Relaxed structures from a DFT study of Si2H6 adsorbed on Si-terminated HfSi(210) (axes b < c < a)

They can include metastable forms and reference structures, such as a clean host or a free molecule. Learned potentials proposed many of the starting structures, and made any amorphous part.

A slab (H6Hf24Si26), relaxed in rev-vdW-DF2 with the first 20 atoms held:
56
Lattice="11.48 0 0 -4.7718 9.3161 0 0 0 25" pbc="T T F"
Si 0.788 1.233 6
Si 4.815 4.577 6
Si -1.598 5.891 6
Si 2.429 9.235 6
Hf 9.566 1.217 6.156
Hf 3.223 2.393 6.156
Hf 7.18 5.875 6.156
Hf 0.837 7.051 6.156
Hf 6.514 2.595 6.669
Hf 0.172 3.771 6.669
Hf 4.129 7.253 6.669
Hf -2.214 8.428 6.669
Si 4.923 0.411 6.825
Si 8.95 3.754 6.825
Si 2.537 5.069 6.825
Si 6.564 8.412 6.825
Si 2.329 3.303 8.543
Si 7.395 4.618 8.543
Si -0.057 7.961 8.543
Si 5.009 9.276 8.543
Hf 4.689 4.629 8.749
Hf 2.303 9.269 8.742
Hf 0.738 1.107 8.75
Hf -1.652 5.762 8.76
Hf 4.026 1.335 9.222
Hf 1.642 6.001 9.245
Hf 6.785 7.147 9.245
Hf 9.182 2.476 9.257
Si 0.075 3.76 9.347
Si -2.315 8.414 9.343
Si 6.451 2.525 9.374
Si 4.058 7.192 9.377
Hf 2.229 3.345 11.18
Hf -0.149 8.005 11.177
Hf 4.978 9.2 11.19
Si -0.118 2.07 11.327
Si 4.904 3.334 11.262
Hf 7.374 4.498 11.274
Si -2.536 6.742 11.336
Si 2.557 7.985 11.365
Hf 1.595 0.077 11.624
Hf -0.797 4.737 11.629
Hf 6.749 1.275 11.696
Hf 4.345 5.892 11.697
Si 3.969 1.212 12.026
Si 6.647 7.241 12.023
Si 9.119 2.499 12.056
Si 1.583 5.862 12.058
H 7.385 4.766 13.228
H 6.355 1.705 13.619
Si 6.804 3.29 13.692
H 4.357 5.538 13.761
Si 4.831 4.292 14.559
H 3.597 3.478 14.764
H 7.744 3.144 14.853
H 5.147 4.999 15.844

A slab (H6Hf24Si26), relaxed in rev-vdW-DF2 with the first 20 atoms held:
56
Lattice="11.48 0 0 -4.7718 9.3161 0 0 0 25" pbc="T T F"
Si 0.788 1.233 6
Si 4.815 4.577 6
Si -1.598 5.891 6
Si 2.429 9.235 6
Hf 9.566 1.217 6.156
Hf 3.223 2.393 6.156
Hf 7.18 5.875 6.156
Hf 0.837 7.051 6.156
Hf 6.514 2.595 6.669
Hf 0.172 3.771 6.669
Hf 4.129 7.253 6.669
Hf -2.214 8.428 6.669
Si 4.923 0.411 6.825
Si 8.95 3.754 6.825
Si 2.537 5.069 6.825
Si 6.564 8.412 6.825
Si 2.329 3.303 8.543
Si 7.395 4.618 8.543
Si -0.057 7.961 8.543
Si 5.009 9.276 8.543
Hf 2.303 9.267 8.744
Hf 0.751 1.107 8.765
Hf 4.682 4.601 8.761
Hf -1.646 5.767 8.762
Hf 4.031 1.335 9.247
Hf 9.176 2.49 9.226
Hf 1.637 6.004 9.233
Hf 6.797 7.142 9.251
Si 4.07 7.174 9.35
Si 6.452 2.52 9.352
Si 0.084 3.763 9.376
Si -2.303 8.41 9.376
Hf 7.38 4.528 11.186
Hf -0.131 7.974 11.181
Hf 4.998 9.182 11.185
Si -0.171 2.075 11.266
Hf 2.243 3.31 11.255
Si 2.582 7.979 11.336
Si 4.97 3.305 11.369
Si -2.525 6.731 11.366
Hf 6.766 1.233 11.614
Hf 4.377 5.907 11.627
Hf 1.593 0.131 11.717
Hf -0.788 4.741 11.706
Si 4.078 1.141 12.025
Si 9.044 2.521 12.026
Si 1.615 5.887 12.024
Si 6.665 7.191 12.068
H 2.34 3.571 13.208
H 1.256 0.532 13.663
Si 1.713 2.125 13.698
H -0.621 4.448 13.793
Si -0.112 3.285 14.684
H 2.688 1.964 14.829
H 10.134 2.573 15.128
H 0.406 4.098 15.834

A slab (H6Hf24Si26), relaxed in rev-vdW-DF2 with the first 20 atoms held:
56
Lattice="11.48 0 0 -4.7718 9.3161 0 0 0 25" pbc="T T F"
Si 0.788 1.233 6
Si 4.815 4.577 6
Si -1.598 5.891 6
Si 2.429 9.235 6
Hf 9.566 1.217 6.156
Hf 3.223 2.393 6.156
Hf 7.18 5.875 6.156
Hf 0.837 7.051 6.156
Hf 6.514 2.595 6.669
Hf 0.172 3.771 6.669
Hf 4.129 7.253 6.669
Hf -2.214 8.428 6.669
Si 4.923 0.411 6.825
Si 8.95 3.754 6.825
Si 2.537 5.069 6.825
Si 6.564 8.412 6.825
Si 2.329 3.303 8.543
Si 7.395 4.618 8.543
Si -0.057 7.961 8.543
Si 5.009 9.276 8.543
Hf 2.3 9.263 8.748
Hf 0.743 1.109 8.757
Hf 4.677 4.615 8.754
Hf -1.647 5.766 8.761
Hf 4.032 1.335 9.209
Hf 1.652 6.007 9.25
Hf 9.182 2.488 9.252
Hf 6.786 7.142 9.252
Si -2.311 8.414 9.345
Si 6.461 2.513 9.364
Si 0.085 3.768 9.361
Si 4.066 7.199 9.374
Si 4.965 3.295 11.216
Hf 7.367 4.533 11.181
Hf -0.148 7.988 11.166
Hf 4.985 9.203 11.199
Si -0.152 2.084 11.336
Hf 2.25 3.354 11.278
Si -2.543 6.735 11.346
Si 2.571 8.002 11.373
Hf 1.577 0.076 11.619
Hf -0.792 4.753 11.643
Hf 6.712 1.279 11.728
Hf 4.366 5.864 11.693
Si 3.98 1.144 11.968
Si 9.056 2.554 12.063
Si 1.566 5.912 12.056
Si 6.658 7.215 12.068
H 2.282 3.122 13.264
H 4.547 5.392 13.609
H 6.391 1.99 13.739
Si 3.559 4.067 13.687
Si 5.208 2.562 14.575
H 2.874 4.568 14.931
H 4.639 1.376 15.289
H 6.02 3.342 15.573

A slab (H6Hf24Si26), relaxed in rev-vdW-DF2 with the first 20 atoms held:
56
Lattice="11.48 0 0 -4.7718 9.3161 0 0 0 25" pbc="T T F"
Si 0.788 1.233 6
Si 4.815 4.577 6
Si -1.598 5.891 6
Si 2.429 9.235 6
Hf 9.566 1.217 6.156
Hf 3.223 2.393 6.156
Hf 7.18 5.875 6.156
Hf 0.837 7.051 6.156
Hf 6.514 2.595 6.669
Hf 0.172 3.771 6.669
Hf 4.129 7.253 6.669
Hf -2.214 8.428 6.669
Si 4.923 0.411 6.825
Si 8.95 3.754 6.825
Si 2.537 5.069 6.825
Si 6.564 8.412 6.825
Si 2.329 3.303 8.543
Si 7.395 4.618 8.543
Si -0.057 7.961 8.543
Si 5.009 9.276 8.543
Hf 2.302 9.269 8.747
Hf 0.746 1.109 8.763
Hf 4.68 4.605 8.762
Hf -1.642 5.762 8.764
Hf 4.026 1.336 9.241
Hf 9.175 2.489 9.236
Hf 1.641 6.003 9.239
Hf 6.792 7.142 9.248
Si 6.451 2.523 9.353
Si 0.086 3.756 9.359
Si 4.068 7.178 9.356
Si -2.307 8.406 9.363
Hf 7.374 4.532 11.188
Hf -0.138 7.973 11.178
Hf 4.994 9.187 11.187
Si -0.169 2.076 11.317
Hf 2.228 3.306 11.277
Si 2.573 7.982 11.344
Si 4.963 3.314 11.367
Si -2.536 6.737 11.355
Hf 6.773 1.247 11.621
Hf -0.794 4.758 11.628
Hf 4.368 5.907 11.634
Hf 1.602 0.115 11.689
Si 4.083 1.145 11.995
Si 1.6 5.881 12.045
Si 9.057 2.551 12.062
Si 6.657 7.196 12.065
H 2.233 3.515 13.252
H 1.587 0.37 13.665
Si 1.928 1.99 13.771
H 0.667 2.334 14.519
H 4.793 2.805 14.937
Si 3.685 1.887 15.349
H 4.233 0.503 15.482
H 3.193 2.33 16.693
